Relaxed crystal structures

CaLuV2O6 (P21), relaxed in r2SCAN+U:
{"group": "P2_1", "cell": {"a": 5.241, "b": 5.48, "c": 7.559, "beta": 90.46}, "sites": [["Lu", "2a", 0.7339, 0.066, 0.0022], ["Ca", "2a", 0.7657, 0.9438, 0.5], ["V", "2a", 0.2451, -0.0009, 0.7513], ["V", "2a", 0.2459, -0.0015, 0.2555], ["O", "2a", 0.8598, 0.4609, 0.9928], ["O", "2a", 0.6687, 0.5223, 0.5124], ["O", "2a", 0.4541, 0.296, 0.811], ["O", "2a", 0.0621, 0.693, 0.7125], ["O", "2a", 0.4453, 0.2955, 0.1868], ["O", "2a", 0.0541, 0.6958, 0.2902]]}

VO2 (Pmn21), relaxed in r2SCAN+U:
{"group": "Pmn2_1", "cell": {"a": 2.979, "b": 4.461, "c": 4.454}, "sites": [["V", "2a", 0, 0.2519, 0.02], ["O", "2a", 0, 0.5501, 0.2918], ["O", "2a", 0, 0.9542, 0.6942]]}

Cr2VO6 (P42/mnm), relaxed in r2SCAN+U:
{"group": "P4_2/mnm", "cell": {"a": 4.471, "c": 8.674}, "sites": [["Cr", "4e", 0, 0, 0.334], ["V", "2a", 0, 0, 0], ["O", "4f", 0.3019, 0.3019, 0], ["O", "8j", 0.3046, 0.3046, 0.3392]]}

CrVO4 (Pmn21), relaxed in r2SCAN+U:
{"group": "Pmn2_1", "cell": {"a": 6.36, "b": 6.509, "c": 5.766}, "sites": [["Cr", "2a", 0, 0.2399, 0], ["Cr", "2a", 0, 0.7514, 0.2477], ["V", "2a", 0, 0.2141, 0.5083], ["V", "2a", 0, 0.7241, 0.7686], ["O", "2a", 0, 0.5469, 0.9927], ["O", "2a", 0, 0.5721, 0.5178], ["O", "2a", 0, 0.9407, 0.9824], ["O", "2a", 0, 0.9464, 0.5032], ["O", "4b", 0.1944, 0.247, 0.7337], ["O", "4b", 0.194, 0.2509, 0.2644]]}

CrV2O6 (Pc), relaxed in r2SCAN+U:
{"group": "Pn", "cell": {"a": 4.529, "b": 4.522, "c": 8.734, "beta": 90.42}, "sites": [["Cr", "2a", 0, 0.2634, 0], ["V", "2a", 0.0032, 0.2951, 0.3316], ["V", "2a", 1.0067, 0.1988, 0.6601], ["O", "2a", 0.3048, 0.5595, 0.0027], ["O", "2a", 0.6891, 0.9525, 0.005], ["O", "2a", 0.2989, 0.547, 0.3288], ["O", "2a", 0.6886, 0.9422, 0.3236], ["O", "2a", 0.2998, 0.5441, 0.6683], ["O", "2a", 0.6984, 0.949, 0.6673]]}

CrVO4 (P2/c), relaxed in r2SCAN+U:
{"group": "P2/c", "cell": {"a": 4.419, "b": 5.454, "c": 4.787, "beta": 89.85}, "sites": [["Cr", "2f", 0.5, 0.654, 0.25], ["V", "2e", 0, 0.1702, 0.25], ["O", "4g", 0.223, 0.1143, 0.9297], ["O", "4g", 0.2594, 0.3765, 0.407]]}

Lu2MnVO6 (P21/c), relaxed in r2SCAN+U:
{"group": "P2_1/n", "cell": {"a": 5.227, "b": 5.549, "c": 7.682, "beta": 90.88}, "sites": [["Lu", "4e", 0.9771, 0.0707, 0.2545], ["Mn", "2b", 0.5, 0, 0], ["V", "2c", 0.5, 0, 0.5], ["O", "4e", 0.1305, 0.4454, 0.239], ["O", "4e", 0.6964, 0.3161, 0.0613], ["O", "4e", 0.6724, 0.2896, 0.4274]]}

CaVO3 (P21/c), relaxed in r2SCAN+U:
{"group": "P2_1/c", "cell": {"a": 5.318, "b": 5.41, "c": 9.139, "beta": 125.07}, "sites": [["Ca", "4e", 0.2399, 0.0412, 0.7486], ["V", "2a", 0, 0, 0], ["V", "2d", 0.5, 0, 0.5], ["O", "4e", 0.1721, 0.2111, 0.4619], ["O", "4e", 0.244, 0.7044, 0.464], ["O", "4e", 0.3257, 0.0121, 0.2563]]}

VO2 (P21/c), relaxed in r2SCAN+U:
{"group": "P2_1/c", "cell": {"a": 4.483, "b": 4.896, "c": 6.919, "beta": 128.91}, "sites": [["V", "4e", 0.1874, 0.2322, 0.1722], ["O", "4e", 0.0955, 0.0858, 0.8736], ["O", "4e", 0.3571, 0.5874, 0.127]]}

VO2 (Pca21), relaxed in r2SCAN+U:
{"group": "Pca2_1", "cell": {"a": 5.36, "b": 4.473, "c": 4.896}, "sites": [["V", "4a", 0.9177, 0.749, 0.236], ["O", "4a", 0.8695, 0.5269, 0.9073], ["O", "4a", 0.8857, 0.979, 0.5836]]}

CrV3O8 (P1), relaxed in r2SCAN+U:
{"group": "P1", "cell": {"a": 5.444, "b": 4.448, "c": 4.846, "alpha": 90.34, "beta": 90.34, "gamma": 91.27}, "sites": [["Cr", "1a", 0.905, 0.75, 0.245], ["V", "1a", 0.0741, 0.2702, 0.7429], ["V", "1a", 0.4171, 0.2368, 0.2229], ["V", "1a", 0.5775, 0.7598, 0.724], ["O", "1a", 0.8752, 0.5115, 0.8997], ["O", "1a", 0.1399, 0.464, 0.4247], ["O", "1a", 0.3726, 0.4742, 0.9043], ["O", "1a", 0.6348, 0.5188, 0.4094], ["O", "1a", 0.8806, 0.9831, 0.5867], ["O", "1a", 0.138, 0.032, 0.0579], ["O", "1a", 0.3833, 0.0096, 0.5737], ["O", "1a", 0.6313, 0.9797, 0.0822]]}

VO2 (Pbcn), relaxed in r2SCAN+U:
{"group": "Pbcn", "cell": {"a": 4.481, "b": 5.348, "c": 4.889}, "sites": [["V", "4c", 0, 0.1689, 0.25], ["O", "8d", 0.2252, 0.13, 0.5868]]}

VO2 (Pbca), relaxed in r2SCAN+U:
{"group": "Pbca", "cell": {"a": 9.061, "b": 5.32, "c": 5.11}, "sites": [["V", "8c", 0.129, 0.0916, 0.8531], ["O", "8c", 0.0071, 0.1359, 0.1925], ["O", "8c", 0.2267, 0.1196, 0.5299]]}

VO2 (P21/c), relaxed in r2SCAN+U:
{"group": "P2_1/c", "cell": {"a": 5.365, "b": 4.466, "c": 5.356, "beta": 112.49}, "sites": [["V", "4e", 0.2471, 0.0114, 0.2323], ["O", "4e", 0.1033, 0.7043, 0.4036], ["O", "4e", 0.402, 0.2013, 0.6075]]}
